Relaxed structures from a DFT study of perovskite SrTiO3 with 1 Ta for Ti and 1 N for O in 8 formula units; lowest arrangement found, stress-free

They can include metastable forms, forms that only their symmetry keeps from distorting, and reference structures, such as a clean host or a free molecule. Many lattices were held, and may come from another functional. Learned potentials proposed many of the starting structures, and made any amorphous part.

A crystal, started in the perovskite structure (1 N, 23 O, 8 Sr, 1 Ta and 7 Ti atoms), relaxed in PBEsol with the lattice free:
40
Lattice="7.7777 0.0012 0.0019 0.0012 7.9054 -0.0019 0.0019 -0.0019 7.7793" pbc="T T T"
O 1.779 1.935 0.028
O 5.995 1.968 0.013
O 2.253 5.933 0.032
O 5.57 5.895 0.02
O 0.019 5.902 1.684
O 3.896 1.944 1.794
Ti 1.923 2.045 1.913
Ti 5.815 2.037 1.924
O 1.96 3.931 1.903
Ti 1.896 5.984 1.927
Ti 5.774 5.982 1.897
O 5.845 7.876 1.941
O 5.834 3.924 1.973
O 1.943 7.869 2.002
O 7.776 1.961 2.114
O 3.905 5.914 2.231
Sr 3.886 0.074 3.849
Sr 7.739 0.066 3.853
O 5.677 1.939 3.893
O 2.112 2.032 3.88
Sr 3.871 3.938 3.865
Sr 7.751 3.925 3.867
O 1.671 5.825 3.873
O 6.119 5.922 3.911
O 3.919 5.871 5.558
O 7.764 1.982 5.674
N 1.957 0.012 5.804
Ti 1.916 1.946 5.795
Ti 5.805 2.046 5.814
O 5.846 3.932 5.83
Ta 1.937 6.002 5.827
Ti 5.834 5.983 5.779
O 1.952 3.932 5.912
O 5.834 7.87 5.859
O 3.912 1.989 6.007
O 7.759 5.888 6.144
Sr 3.892 0.077 7.774
Sr 7.74 0.064 7.78
Sr 3.874 3.936 7.758
Sr 7.759 3.925 7.767

A crystal, started in the perovskite structure (1 N, 23 O, 8 Sr, 1 Ta and 7 Ti atoms), relaxed in r2SCAN+rVV10 with the lattice free:
40
Lattice="7.7942 0 0.001 0 7.9071 -0.0016 0.001 -0.0016 7.7952" pbc="T T T"
Sr 3.904 0.073 0.006
Sr 7.755 0.067 0.008
O 1.82 1.959 0.023
O 5.964 1.964 0.01
O 2.219 5.91 0.027
O 5.608 5.903 0.016
O 0.014 5.91 1.714
O 3.902 1.952 1.831
Ti 1.933 2.044 1.928
Ti 5.832 2.037 1.935
O 1.955 3.931 1.923
Ti 1.906 5.982 1.935
Ti 5.795 5.978 1.909
O 5.849 7.878 1.946
O 5.847 3.925 1.967
O 1.948 7.871 1.977
O 7.789 1.957 2.073
O 3.909 5.913 2.202
Sr 3.904 0.07 3.862
Sr 7.759 0.065 3.861
O 5.724 1.945 3.897
O 2.072 2.012 3.882
Sr 3.879 3.935 3.882
Sr 7.777 3.929 3.884
O 1.7 5.849 3.877
O 6.096 5.92 3.915
O 3.922 5.874 5.598
O 7.774 1.983 5.723
N 1.951 0.01 5.827
Ti 1.929 1.944 5.822
Ti 5.827 2.043 5.831
O 5.85 3.931 5.844
Ta 1.942 6.008 5.841
Ti 5.845 5.981 5.8
O 1.948 3.934 5.886
O 5.842 7.87 5.861
O 3.916 1.988 5.974
O 7.772 5.884 6.119
Sr 3.886 3.933 7.777
Sr 7.78 3.928 7.787

A crystal, started in the perovskite structure (1 N, 23 O, 8 Sr, 1 Ta and 7 Ti atoms), relaxed in LDA with the lattice free:
40
Lattice="7.7015 0.0004 -0.0001 0.0004 7.8318 0.0023 -0.0001 0.0023 7.7015" pbc="T T T"
Sr 3.874 0.063 0.008
Sr 7.686 0.064 0.012
O 5.945 1.942 0.005
O 1.73 1.972 0.02
O 2.23 5.832 0.031
O 5.467 5.865 0.009
O 7.684 5.858 1.638
O 3.846 1.938 1.747
Ti 1.927 2.004 1.91
Ti 5.778 1.996 1.916
O 1.92 3.909 1.929
O 5.755 3.902 1.928
Ti 1.95 5.906 1.927
Ti 5.795 5.906 1.892
O 1.906 7.811 1.932
O 5.77 7.818 1.932
O 7.687 1.951 2.104
O 3.833 5.87 2.227
Sr 3.875 0.058 3.821
Sr 7.683 0.058 3.818
O 5.588 1.948 3.846
O 2.104 1.978 3.834
Sr 3.859 3.881 3.831
Sr 7.694 3.88 3.838
O 1.588 5.834 3.828
O 6.055 5.864 3.862
O 3.865 5.803 5.467
O 7.672 1.948 5.588
Ti 5.779 5.907 5.75
N 1.935 0.021 5.78
Ti 1.936 1.93 5.76
Ti 5.784 2.005 5.766
O 1.872 3.902 5.788
O 5.794 3.91 5.784
Ta 1.921 5.943 5.772
O 5.736 7.812 5.779
O 3.859 2.004 5.962
O 7.663 5.864 6.108
Sr 0 3.888 7.699
Sr 3.86 3.89 7.696
